Relaxed crystal structures

WRe (P4/nmm), relaxed in r2SCAN:
{"group": "P4/nmm", "origin": 2, "cell": {"a": 3.125, "c": 6.302}, "sites": [["W", "2c", 0.25, 0.25, 0.1288], ["Re", "2c", 0.25, 0.25, 0.6333]]}

WRe (P4/nmm), relaxed in PBEsol:
{"group": "P4/nmm", "origin": 2, "cell": {"a": 3.113, "c": 6.271}, "sites": [["W", "2c", 0.25, 0.25, 0.128], ["Re", "2c", 0.25, 0.25, 0.6327]]}

WAl (P4/nmm), relaxed in PBEsol:
{"group": "P4/nmm", "origin": 2, "cell": {"a": 3.238, "c": 5.804}, "sites": [["W", "2c", 0.25, 0.25, 0.1175], ["Al", "2c", 0.25, 0.25, 0.6245]]}

WTc (P42/mmc), relaxed in r2SCAN:
{"group": "P4_2/mmc", "cell": {"a": 4.969, "c": 4.944}, "sites": [["W", "4k", 0.2516, 0.5, 0.5], ["Tc", "2c", 0, 0.5, 0], ["Tc", "2e", 0, 0, 0.25]]}

Tc (Pm-3n), relaxed in r2SCAN:
{"group": "Pm-3n", "cell": {"a": 4.87}, "sites": [["Tc", "2a", 0, 0, 0], ["Tc", "6c", 0.25, 0, 0.5]]}

TaW (P4/nmm), relaxed in r2SCAN:
{"group": "P4/nmm", "origin": 2, "cell": {"a": 3.208, "c": 6.541}, "sites": [["W", "2c", 0.25, 0.25, 0.1177], ["Ta", "2c", 0.25, 0.25, 0.6316]]}

VW (Cmmm), relaxed in PBEsol:
{"group": "Cmmm", "cell": {"a": 3.059, "b": 12.974, "c": 4.3}, "sites": [["W", "2a", 0, 0, 0], ["W", "4j", 0, 0.1661, 0.5], ["V", "2c", 0.5, 0, 0.5], ["V", "4i", 0, 0.3341, 0]]}

TaW (Cmmm), relaxed in r2SCAN:
{"group": "Cmmm", "cell": {"a": 3.226, "b": 13.698, "c": 4.568}, "sites": [["W", "2a", 0, 0, 0], ["W", "4j", 0, 0.1707, 0.5], ["Ta", "2c", 0.5, 0, 0.5], ["Ta", "4i", 0, 0.337, 0]]}
